Relaxed structures: I-42d CuInSe2(101) on P3221 SiO2(10-10)

2 cells of CuInSe2(101) on 3 of SiO2(10-10), with [1-1-1] along [1-21-3]; the film is strained by +2.9% and +1.8% in the plane and −2.3% along its normal. The learned potential PET-MAD placed the film on the substrate, for up to three pairs of terminations. DFT then relaxed up to 6 Å on each side of the interface, with the rest of the substrate held and the rest of the film rigid, and the same atoms of each slab alone.

The interface (20 Cu, 20 In, 90 O, 40 Se and 45 Si atoms), relaxed in r2SCAN+rVV10:
215
Lattice="4.874 5.3827 0 -9.748 5.3827 0 0 0 60.48" pbc="T T F"
O -5.275 4.505 7.065
O -0.401 4.505 7.065
O -5.275 9.888 7.065
Si -4.905 3.753 8.316
Si -0.031 3.753 8.316
Si -4.905 9.136 8.316
O -0.739 2.419 8.858
O -5.613 7.802 8.858
O -0.739 7.802 8.858
O -3.799 4.196 9.412
O 1.075 4.196 9.412
O -3.799 9.578 9.412
O -7.62 6.56 10.002
O -2.746 6.56 10.002
O 2.128 6.56 10.002
Si -1.279 1.794 10.248
Si -6.153 7.177 10.248
Si -1.279 7.177 10.248
Si -8.588 5.38 10.524
Si -3.714 5.38 10.524
Si 1.16 5.38 10.524
O -0.319 0.599 10.754
O -5.193 5.982 10.754
O -0.319 5.982 10.754
O -1.312 2.972 11.35
O -6.186 8.355 11.35
O -1.312 8.355 11.35
O -8.052 4.76 11.907
O -3.178 4.76 11.907
O 1.696 4.76 11.907
Si -2.255 3.579 12.511
Si 2.619 3.579 12.511
Si -2.255 8.961 12.511
O -3.198 2.396 13.075
O 1.676 2.396 13.075
O -3.198 7.778 13.075
O -6.204 4.193 13.675
O -1.33 4.193 13.675
O 3.544 4.193 13.675
O -0.345 1.19 14.244
O -5.219 6.573 14.244
O -0.345 6.573 14.244
Si 1.132 1.794 14.47
Si -3.742 7.177 14.47
Si 1.132 7.177 14.47
Si -6.179 5.383 14.77
Si -1.305 5.383 14.77
Si 3.569 5.383 14.77
O -7.656 5.987 14.996
O -2.782 5.987 14.996
O 2.092 5.987 14.996
O -3.767 2.984 15.564
O 1.107 2.984 15.564
O -3.767 8.367 15.564
O -5.636 4.779 16.162
O -0.762 4.779 16.162
O 4.112 4.779 16.162
Si -4.701 3.589 16.73
Si 0.173 3.589 16.73
Si -4.701 8.971 16.73
O -0.762 2.398 17.298
O -5.636 7.781 17.298
O -0.762 7.781 17.298
O -3.767 4.193 17.896
O 1.107 4.193 17.896
O -3.767 9.575 17.896
O -7.656 6.573 18.465
O -2.782 6.573 18.465
O 2.092 6.573 18.465
Si -1.305 1.794 18.691
Si -6.179 7.177 18.691
Si -1.305 7.177 18.691
Si -8.616 5.383 18.991
Si -3.742 5.383 18.991
Si 1.132 5.383 18.991
O -0.345 0.604 19.217
O -5.219 5.987 19.217
O -0.345 5.987 19.217
O -1.33 2.984 19.785
O -6.204 8.367 19.785
O -1.33 8.367 19.785
O -8.073 4.779 20.383
O -3.199 4.779 20.383
O 1.675 4.779 20.383
Si -2.264 3.589 20.951
Si 2.61 3.589 20.951
Si -2.264 8.971 20.951
O -3.199 2.398 21.519
O 1.675 2.398 21.519
O -3.199 7.781 21.519
O -6.204 4.193 22.117
O -1.33 4.193 22.117
O 3.544 4.193 22.117
O -0.345 1.19 22.686
O -5.219 6.573 22.686
O -0.345 6.573 22.686
Si 1.132 1.794 22.912
Si -3.742 7.177 22.912
Si 1.132 7.177 22.912
Si -6.167 5.371 23.226
Si -1.304 5.401 23.188
Si 3.585 5.386 23.21
O -7.641 5.996 23.445
O -2.79 5.971 23.416
O 2.105 5.988 23.44
O -3.865 2.939 24.016
O 1.064 2.952 24.047
O -3.795 8.302 24.083
O -5.659 4.711 24.614
O -0.647 4.914 24.561
O 4.257 4.851 24.565
Si -4.862 3.419 25.187
Si 0.107 3.637 25.158
Si -4.666 9.031 25.239
O -1.083 2.658 25.639
O -1.002 7.671 25.758
O -5.775 8.078 25.934
O -3.832 3.766 26.382
O 0.992 4.083 26.438
O -3.671 9.539 26.436
O 2.879 5.844 26.683
O -4.117 6.34 26.747
O 0.543 1.22 26.919
Si -1.009 1.722 26.944
O -1.797 5.385 27.101
O -6.666 5.893 27.066
Si -3.355 5.012 27.246
Si -1.098 6.88 27.201
Si -5.52 7.041 27.154
Si 1.522 5.298 27.338
Si -8.174 5.456 27.31
O 0.461 6.491 27.545
O -1.881 7.775 28.274
O -1.312 2.375 28.37
O -5.385 7.684 28.612
Se -4.213 4.726 29.349
Se 2.009 4.659 29.5
Se -8.267 5.467 29.702
In -0.968 1.101 29.943
In -2.92 7.011 29.905
In -6.648 7.746 30.287
Se -0.714 5.936 30.697
In -4.217 2.664 31.075
Se -4.478 7.707 31.835
Se -1.803 2.288 32.035
Cu -0.53 4.381 32.498
Cu -3.113 9.467 32.709
Se 1.739 3.706 32.751
Se -5.646 3.998 32.9
Cu 2.764 5.738 33.532
Cu -4.408 5.994 33.538
Se -9.44 5.4 34.029
Se -2.103 5.396 34.045
In 1.643 2.144 34.818
In -0.794 7.527 34.818
Se -5.621 6.863 35.432
Se 1.69 6.863 35.432
In -2.011 3.755 36.06
In -4.448 9.137 36.06
Se 0.469 3.282 36.862
Se -1.968 8.665 36.862
Cu -5.656 5.363 37.342
Cu 1.655 5.363 37.342
Se -3.317 5.008 37.962
Se 3.994 5.008 37.962
Cu 0.421 1.587 38.601
Cu -2.016 6.97 38.601
Se -6.983 6.447 39.064
Se 0.328 6.447 39.064
In -3.244 3.214 39.878
In -5.681 8.597 39.878
Se -0.761 2.551 40.492
Se -3.198 7.933 40.492
In -6.899 4.825 41.12
In 0.412 4.825 41.12
Se -4.419 4.353 41.922
Se 2.892 4.353 41.922
Cu -0.796 1.05 42.401
Cu -3.233 6.433 42.401
Se -8.205 6.078 43.021
Se -0.894 6.078 43.021
Cu -4.467 2.658 43.66
Cu -6.904 8.04 43.66
Se -2.123 2.135 44.124
Se -4.56 7.518 44.124
In -0.821 4.285 44.937
In -3.258 9.668 44.937
Se -5.649 3.621 45.551
Se 1.663 3.621 45.551
In -4.476 5.896 46.179
In 2.835 5.896 46.179
Se -9.307 5.423 46.981
Se -1.996 5.423 46.981
Cu 1.628 2.121 47.461
Cu -0.809 7.503 47.461
Se -5.782 7.149 48.081
Se 1.529 7.149 48.081
Cu -2.044 3.728 48.719
Cu -4.481 9.111 48.719
Se 0.265 3.172 49.171
Se -2.172 8.555 49.171
In -5.849 5.347 49.992
In 1.462 5.347 49.992
Se -3.321 4.766 50.511
Se 3.99 4.766 50.511
In 0.261 1.642 51.329
In -2.176 7.024 51.329
Se -6.944 6.61 52.001
Se 0.367 6.61 52.001
Cu -2.596 3.253 52.093
Cu -5.033 8.636 52.093
Cu -7.626 4.548 52.703
Cu -0.315 4.548 52.703
Se -0.912 2.494 53.453
Se -3.349 7.877 53.453

The strained slab of I-42d CuInSe2(101) alone (20 Cu, 20 In and 40 Se atoms), relaxed in r2SCAN+rVV10:
80
Lattice="4.874 5.3827 0 -9.748 5.3827 0 0 0 38.4" pbc="T T F"
Se -4.489 4.433 6.998
Se 2.817 4.434 7
Se -7.964 5.835 8.175
Se -0.651 5.838 8.176
In -0.748 0.691 8.369
In -3.183 6.076 8.367
In -4.491 2.724 8.902
In -6.929 8.104 8.902
Se -1.99 2.39 9.835
Se -4.427 7.77 9.835
Cu -8.076 4.503 10.181
Cu -0.763 4.505 10.181
Se -5.774 3.973 10.86
Se 1.538 3.973 10.859
Cu -4.5 5.956 11.465
Cu 2.811 5.957 11.462
Se -9.465 5.432 11.962
Se -2.153 5.432 11.963
In 1.557 2.19 12.767
In -0.88 7.573 12.767
Se -5.707 6.909 13.381
Se 1.604 6.909 13.381
In -2.098 3.801 14.009
In -4.535 9.184 14.009
Se 0.382 3.328 14.811
Se -2.055 8.711 14.811
Cu -5.742 5.409 15.291
Cu 1.569 5.409 15.291
Se -3.404 5.054 15.911
Se 3.907 5.054 15.911
Cu 0.335 1.633 16.55
Cu -2.102 7.016 16.55
Se -7.069 6.493 17.013
Se 0.242 6.493 17.013
In -3.331 3.26 17.826
In -5.768 8.643 17.826
Se -0.847 2.597 18.441
Se -3.284 7.979 18.441
In -6.985 4.871 19.068
In 0.326 4.871 19.068
Se -4.505 4.399 19.87
Se 2.806 4.399 19.87
Cu -0.882 1.096 20.35
Cu -3.319 6.479 20.35
Se -8.292 6.124 20.97
Se -0.981 6.124 20.97
Cu -4.553 2.704 21.609
Cu -6.99 8.086 21.609
Se -2.209 2.181 22.073
Se -4.646 7.564 22.073
In -0.908 4.331 22.886
In -3.345 9.714 22.886
Se -5.735 3.667 23.5
Se 1.576 3.667 23.5
In -4.562 5.942 24.128
In 2.749 5.942 24.128
Se -9.393 5.469 24.93
Se -2.082 5.469 24.93
Cu 1.541 2.167 25.41
Cu -0.896 7.55 25.41
Se -5.868 7.195 26.03
Se 1.443 7.195 26.03
Cu -2.13 3.774 26.668
Cu -4.567 9.157 26.668
Se 0.179 3.218 27.12
Se -2.258 8.601 27.12
In -5.935 5.394 27.941
In 1.376 5.394 27.941
Se -3.408 4.813 28.46
Se 3.903 4.813 28.46
In 0.174 1.688 29.277
In -2.263 7.071 29.277
Cu -2.683 3.299 30.042
Se -7.031 6.656 29.95
Se 0.28 6.656 29.95
Cu -5.12 8.682 30.042
Cu -7.712 4.594 30.652
Cu -0.401 4.594 30.652
Se -0.999 2.541 31.402
Se -3.436 7.923 31.402

The interface (20 Cu, 20 In, 90 O, 40 Se and 45 Si atoms), relaxed in r2SCAN+rVV10:
215
Lattice="4.874 5.3827 0 -9.748 5.3827 0 0 0 60.48" pbc="T T F"
O -5.275 4.505 7.082
O -0.401 4.505 7.082
O -5.275 9.888 7.082
Si -4.905 3.753 8.333
Si -0.031 3.753 8.333
Si -4.905 9.136 8.333
O -0.739 2.419 8.875
O -5.613 7.802 8.875
O -0.739 7.802 8.875
O -3.799 4.196 9.429
O 1.075 4.196 9.429
O -3.799 9.578 9.429
O -7.62 6.56 10.019
O -2.746 6.56 10.019
O 2.128 6.56 10.019
Si -1.279 1.794 10.265
Si -6.153 7.177 10.265
Si -1.279 7.177 10.265
Si -8.588 5.38 10.54
Si -3.714 5.38 10.54
Si 1.16 5.38 10.54
O -0.319 0.599 10.771
O -5.193 5.982 10.771
O -0.319 5.982 10.771
O -1.312 2.972 11.367
O -6.186 8.355 11.367
O -1.312 8.355 11.367
O -8.052 4.76 11.924
O -3.178 4.76 11.924
O 1.696 4.76 11.924
Si -2.255 3.579 12.527
Si 2.619 3.579 12.527
Si -2.255 8.961 12.527
O -3.198 2.396 13.092
O 1.676 2.396 13.092
O -3.198 7.778 13.092
O -6.204 4.193 13.692
O -1.33 4.193 13.692
O 3.544 4.193 13.692
O -0.345 1.19 14.26
O -5.219 6.573 14.26
O -0.345 6.573 14.26
Si 1.132 1.794 14.486
Si -3.742 7.177 14.486
Si 1.132 7.177 14.486
Si -6.179 5.383 14.786
Si -1.305 5.383 14.786
Si 3.569 5.383 14.786
O -7.656 5.987 15.012
O -2.782 5.987 15.012
O 2.092 5.987 15.012
O -3.767 2.984 15.581
O 1.107 2.984 15.581
O -3.767 8.367 15.581
O -5.636 4.779 16.179
O -0.762 4.779 16.179
O 4.112 4.779 16.179
Si -4.701 3.589 16.747
Si 0.173 3.589 16.747
Si -4.701 8.971 16.747
O -0.762 2.398 17.315
O -5.636 7.781 17.315
O -0.762 7.781 17.315
O -3.767 4.193 17.913
O 1.107 4.193 17.913
O -3.767 9.575 17.913
O -7.656 6.573 18.481
O -2.782 6.573 18.481
O 2.092 6.573 18.481
Si -1.305 1.794 18.707
Si -6.179 7.177 18.707
Si -1.305 7.177 18.707
Si -8.616 5.383 19.007
Si -3.742 5.383 19.007
Si 1.132 5.383 19.007
O -0.345 0.604 19.233
O -5.219 5.987 19.233
O -0.345 5.987 19.233
O -1.33 2.984 19.802
O -6.204 8.367 19.802
O -1.33 8.367 19.802
O -8.073 4.779 20.399
O -3.199 4.779 20.399
O 1.675 4.779 20.399
Si -2.264 3.589 20.968
Si 2.61 3.589 20.968
Si -2.264 8.971 20.968
O -3.199 2.398 21.536
O 1.675 2.398 21.536
O -3.199 7.781 21.536
O -6.204 4.193 22.134
O -1.33 4.193 22.134
O 3.544 4.193 22.134
O -0.345 1.19 22.702
O -5.219 6.573 22.702
O -0.345 6.573 22.702
Si 1.132 1.794 22.928
Si -3.742 7.177 22.928
Si 1.132 7.177 22.928
Si -6.171 5.384 23.232
Si -1.305 5.392 23.216
Si 3.578 5.376 23.233
O -2.785 5.978 23.438
O -7.652 5.986 23.455
O 2.098 5.986 23.455
O -3.737 2.984 24.031
O 1.078 2.971 24.03
O -3.836 8.292 24.085
O 4.13 4.746 24.607
O -5.589 4.796 24.616
O -0.703 4.87 24.606
Si -4.61 3.655 25.212
Si 0.245 3.71 25.19
Si -4.859 8.833 25.214
O -5.947 7.726 25.692
O -0.637 7.901 25.892
O -0.741 2.708 25.95
O 1.364 4.366 26.176
O -3.639 4.31 26.335
O -3.925 9.238 26.487
O -2.647 6.679 26.856
O 2.061 6.865 27.038
O -7.629 6.132 27.103
O -0.512 0.456 27.153
Si -6.346 7.142 27.174
Si -1.167 7.202 27.238
Si -1.233 1.903 27.251
Si 1.266 5.489 27.326
Si -8.844 5.147 27.442
Si -3.633 5.534 27.386
O -0.286 5.838 27.527
O -5.109 6.148 27.576
O -6.598 8.285 28.237
O -0.927 2.633 28.618
O -1.125 8.099 28.557
Cu 2.544 4.441 28.971
Cu -5.322 4.248 29.449
Se -3.014 5.096 29.553
Se -4.461 10.088 29.668
Cu -0.723 6.967 30.18
Se 1.447 5.978 30.3
In -1.904 2.883 30.423
Se -6.11 6.086 30.685
Cu -8.362 6.39 30.97
In -4.33 7.944 31.181
Se 0.066 2.436 32.121
Se -1.94 7.465 32.095
In 1.674 4.444 32.529
In -5.598 4.374 32.603
Se -3.154 3.725 33.064
Se -5.62 9.245 33.195
Cu 0.347 0.566 33.745
Cu -2.156 5.758 33.842
Se -7.072 5.638 34.37
Se 0.239 5.638 34.37
Cu -3.334 2.217 35.009
Cu -5.771 7.6 35.009
Se -0.989 1.695 35.473
Se -3.426 7.077 35.473
In 0.312 3.844 36.286
In -2.125 9.227 36.286
Se -4.515 3.181 36.9
Se 2.796 3.181 36.9
In -3.342 5.455 37.528
In 3.969 5.455 37.528
Se -8.174 4.983 38.33
Se -0.862 4.983 38.33
Cu -6.987 7.063 38.81
Cu 0.324 7.063 38.81
Se -2.212 1.326 39.43
Se -4.649 6.708 39.43
Cu -0.91 3.288 40.069
Cu -3.347 8.671 40.069
Se 1.434 2.765 40.532
Se -1.003 8.148 40.532
In -4.576 4.915 41.345
In 2.735 4.915 41.345
Se -2.092 4.251 41.959
Se -4.529 9.634 41.959
In -8.23 6.526 42.587
In -0.919 6.526 42.587
Se -5.75 6.053 43.389
Se 1.561 6.053 43.389
Cu -2.127 2.751 43.869
Cu -4.564 8.134 43.869
Se 0.211 2.396 44.489
Se -2.226 7.779 44.489
Cu -5.798 4.358 45.128
Cu 1.513 4.358 45.128
Se -3.454 3.835 45.592
Se -5.891 9.218 45.592
In 0.285 0.603 46.405
In -2.152 5.985 46.405
Se -6.98 5.322 47.019
Se 0.331 5.322 47.019
In -3.37 2.213 47.647
In -5.807 7.596 47.647
Se -0.919 1.722 48.443
Se -3.356 7.105 48.443
Cu 0.262 3.806 48.95
Cu -2.175 9.189 48.95
Se -4.713 3.418 49.539
Se 2.599 3.418 49.539
Cu -3.564 5.475 50.249
Cu 3.747 5.475 50.249
Se -8.476 4.954 50.568
Se -1.165 4.954 50.568
In -7.053 7.029 51.504
In 0.258 7.029 51.504
In -0.693 2.897 52.026
In -3.13 8.28 52.026
Se -4.676 6.267 52.236
Se 2.635 6.267 52.236
Se 1.396 2.767 53.403
Se -1.041 8.15 53.403

The strained slab of I-42d CuInSe2(101) alone (20 Cu, 20 In and 40 Se atoms), relaxed in r2SCAN+rVV10:
80
Lattice="4.874 5.3827 0 -9.748 5.3827 0 0 0 38.4" pbc="T T F"
Se -1.959 4.359 7.007
Se -4.439 9.741 6.998
Cu -3.896 5.281 7.725
Cu 3.362 5.271 7.712
Cu -8.783 6.107 8.364
Se -5.904 6.11 8.432
Cu -1.362 6.104 8.368
Se 1.374 6.129 8.446
In -2.128 2.923 9.135
In -4.559 8.292 9.127
Se 0.319 2.243 9.947
Se -2.106 7.623 9.927
In -5.703 4.492 10.481
In 1.611 4.494 10.483
Se -3.271 3.926 11.291
Se -5.704 9.302 11.284
Cu -2.127 6.016 11.749
Cu 0.309 0.622 11.757
Se -7.116 5.645 12.375
Se 0.195 5.645 12.375
Cu -3.378 2.224 13.014
Cu -5.815 7.607 13.014
Se -1.034 1.701 13.478
Se -3.47 7.084 13.478
In 0.268 3.851 14.291
In -2.169 9.234 14.291
Se -4.559 3.187 14.905
Se 2.752 3.187 14.905
In -3.386 5.462 15.533
In 3.925 5.462 15.533
Se -8.218 4.989 16.335
Se -0.907 4.99 16.335
Cu -7.031 7.07 16.814
Cu 0.28 7.07 16.814
Se -2.256 1.332 17.434
Se -4.693 6.715 17.434
Cu -0.954 3.294 18.073
Cu -3.391 8.677 18.073
Se 1.39 2.772 18.537
Se -1.047 8.154 18.537
In -4.62 4.922 19.35
In 2.691 4.922 19.35
Se -2.136 4.258 19.964
Se -4.573 9.641 19.964
In -8.274 6.532 20.592
In -0.963 6.532 20.592
Se -5.794 6.06 21.394
Se 1.517 6.06 21.394
Cu -2.171 2.758 21.874
Cu -4.608 8.14 21.874
Se 0.167 2.403 22.494
Se -2.27 7.786 22.494
Cu -5.842 4.365 23.133
Cu 1.469 4.365 23.133
Se -3.498 3.842 23.596
Se -5.935 9.225 23.596
In 0.24 0.609 24.41
In -2.197 5.992 24.41
Se -7.024 5.328 25.023
Se 0.287 5.328 25.023
In -3.414 2.22 25.651
In -5.851 7.603 25.651
Se -0.963 1.729 26.448
Se -3.4 7.112 26.448
Cu 0.218 3.813 26.955
Cu -2.219 9.195 26.955
Se -4.757 3.425 27.544
Se 2.554 3.425 27.544
Cu -3.608 5.482 28.253
Cu 3.703 5.482 28.253
Se -8.52 4.961 28.573
Se -1.209 4.961 28.573
In -7.097 7.035 29.509
In 0.214 7.035 29.509
In -0.738 2.904 30.031
In -3.175 8.287 30.031
Se -4.721 6.273 30.24
Se 2.59 6.273 30.24
Se 1.352 2.774 31.407
Se -1.085 8.157 31.407

The interface (20 Cu, 20 In, 90 O, 40 Se and 45 Si atoms), relaxed in r2SCAN+rVV10:
215
Lattice="4.874 5.3827 0 -9.748 5.3827 0 0 0 60.48" pbc="T T F"
O -3.89 3.945 7.383
O 0.984 3.945 7.383
O -3.89 9.328 7.383
O -6.995 6.143 7.621
O -2.121 6.143 7.621
O 2.753 6.143 7.621
Si -8.28 5.165 8.172
Si -3.406 5.165 8.172
Si 1.468 5.165 8.172
Si -1.035 1.584 8.39
Si -5.91 6.967 8.39
Si -1.035 6.967 8.39
O 0.406 1.032 8.478
O -4.468 6.415 8.478
O 0.406 6.415 8.478
O -1.316 2.802 9.334
O -6.19 8.185 9.334
O -1.316 8.185 9.334
O -7.778 4.863 9.736
O -2.904 4.863 9.736
O 1.97 4.863 9.736
Si -2.238 3.586 10.432
Si 2.636 3.586 10.432
Si -2.238 8.969 10.432
O -3.248 2.47 11.007
O 1.626 2.47 11.007
O -3.248 7.852 11.007
O -6.176 4.16 11.618
O -1.302 4.16 11.618
O 3.572 4.16 11.618
O -0.342 1.18 12.141
O -5.216 6.563 12.141
O -0.342 6.563 12.141
Si 1.129 1.802 12.386
Si -3.745 7.185 12.386
Si 1.129 7.185 12.386
Si -6.179 5.383 12.687
Si -1.305 5.383 12.687
Si 3.569 5.383 12.687
O -7.656 5.987 12.913
O -2.782 5.987 12.913
O 2.092 5.987 12.913
O -3.767 2.984 13.481
O 1.107 2.984 13.481
O -3.767 8.367 13.481
O -5.636 4.779 14.079
O -0.762 4.779 14.079
O 4.112 4.779 14.079
Si -4.701 3.589 14.647
Si 0.173 3.589 14.647
Si -4.701 8.971 14.647
O -0.762 2.398 15.216
O -5.636 7.781 15.216
O -0.762 7.781 15.216
O -3.767 4.193 15.814
O 1.107 4.193 15.814
O -3.767 9.575 15.814
O -7.656 6.573 16.382
O -2.782 6.573 16.382
O 2.092 6.573 16.382
Si -1.305 1.794 16.608
Si -6.179 7.177 16.608
Si -1.305 7.177 16.608
Si -8.616 5.383 16.908
Si -3.742 5.383 16.908
Si 1.132 5.383 16.908
O -0.345 0.604 17.134
O -5.219 5.987 17.134
O -0.345 5.987 17.134
O -1.33 2.984 17.702
O -6.204 8.367 17.702
O -1.33 8.367 17.702
O -8.073 4.779 18.3
O -3.199 4.779 18.3
O 1.675 4.779 18.3
Si -2.264 3.589 18.868
Si 2.61 3.589 18.868
Si -2.264 8.971 18.868
O -3.199 2.398 19.437
O 1.675 2.398 19.437
O -3.199 7.781 19.437
O -6.204 4.193 20.035
O -1.33 4.193 20.035
O 3.544 4.193 20.035
O -0.345 1.19 20.603
O -5.219 6.573 20.603
O -0.345 6.573 20.603
Si 1.132 1.794 20.829
Si -3.742 7.177 20.829
Si 1.132 7.177 20.829
Si -6.179 5.383 21.129
Si -1.305 5.383 21.129
Si 3.569 5.383 21.129
O -7.656 5.987 21.355
O -2.782 5.987 21.355
O 2.092 5.987 21.355
O -3.767 2.984 21.923
O 1.107 2.984 21.923
O -3.767 8.367 21.923
O -5.664 4.756 22.522
O -0.749 4.767 22.518
O 4.133 4.813 22.519
Si -4.745 3.54 23.06
Si 0.151 3.555 23.115
Si -4.704 8.99 23.079
O -0.775 7.644 23.482
O -5.666 7.804 23.593
O -0.836 2.454 23.766
O -3.865 4.105 24.28
O 1.074 4.074 24.327
O -3.819 9.599 24.29
O 2.115 6.392 24.621
O -2.786 6.484 24.711
O -7.689 6.629 24.753
Si -1.297 7.066 24.887
Si -6.213 7.235 24.996
Si -1.43 1.773 25.115
Si -3.805 5.363 25.294
Si -8.629 5.459 25.326
Si 1.166 5.317 25.352
O -5.266 6.019 25.477
O -0.314 5.973 25.549
O -0.324 0.696 25.666
O -1.381 8.418 25.808
O -6.185 8.424 26.08
O -1.869 2.749 26.31
O -7.919 4.853 26.694
O -3.316 4.875 26.725
O 1.808 4.853 26.758
Si -2.145 8.978 27.07
Si -2.866 3.464 27.423
Si 2.715 3.628 27.358
O -4.142 2.653 27.915
O 1.814 2.505 28.006
O -2.239 8.11 28.339
Se -5.399 9.778 28.859
Se -1.383 4.193 28.978
In -0.613 7.021 29.316
In -8.385 6.512 29.451
Se -5.979 5.536 29.789
Se 1.506 5.811 30.166
In -4.765 7.792 30.525
In -2.153 2.587 30.876
Se -2.291 7.448 31.397
Se 0.318 2.072 31.62
Cu -6.003 4.167 31.799
Cu 1.431 4.247 31.976
Se -6.005 9.101 32.517
Se -3.679 3.843 32.581
Cu 0.119 0.28 33.249
Cu -2.344 5.809 33.161
Se -7.274 5.188 33.638
Se -0.033 5.219 33.656
In -6.045 7.357 34.455
In 1.266 7.357 34.455
Se -1.124 1.31 35.069
Se -3.561 6.693 35.069
In 0.049 3.585 35.697
In -2.388 8.967 35.697
Se -4.782 3.112 36.499
Se 2.529 3.112 36.499
Cu -3.596 5.193 36.978
Cu 3.715 5.193 36.978
Se -8.569 4.838 37.598
Se -1.258 4.838 37.598
Cu -7.267 6.8 38.237
Cu 0.044 6.8 38.237
Se -4.923 6.277 38.701
Se 2.388 6.277 38.701
In -1.185 3.045 39.514
In -3.622 8.427 39.514
Se 1.299 2.381 40.128
Se -1.138 7.764 40.128
In -4.839 4.655 40.756
In 2.472 4.655 40.756
Se -2.359 4.183 41.558
Se -4.796 9.566 41.558
Cu -8.484 6.263 42.038
Cu -1.173 6.263 42.038
Se -6.146 5.908 42.658
Se 1.165 5.908 42.658
Cu -2.407 2.488 43.297
Cu -4.844 7.871 43.297
Se -0.063 1.965 43.76
Se -2.5 7.348 43.76
In -6.073 4.115 44.573
In 1.238 4.115 44.573
Se -3.589 3.451 45.187
Se -6.026 8.834 45.187
In 0.021 0.343 45.815
In -2.416 5.726 45.815
Se -7.247 5.253 46.617
Se 0.064 5.253 46.617
Cu -6.061 7.334 47.097
Cu 1.25 7.334 47.097
Se -1.285 1.596 47.717
Se -3.722 6.979 47.717
Cu 0.016 3.558 48.356
Cu -2.421 8.941 48.356
Se -4.986 3.002 48.807
Se 2.325 3.002 48.807
In -3.789 5.178 49.628
In 3.522 5.178 49.628
Se -1.262 4.597 50.148
Se -3.699 9.979 50.148
In -7.428 6.855 50.965
In -0.117 6.855 50.965
Se -4.885 6.44 51.638
Se 2.426 6.44 51.638
Cu -0.536 3.083 51.73
Cu -2.973 8.466 51.73
Cu -5.566 4.378 52.339
Cu 1.745 4.378 52.339
Se 1.147 2.325 53.09
Se -1.29 7.707 53.09
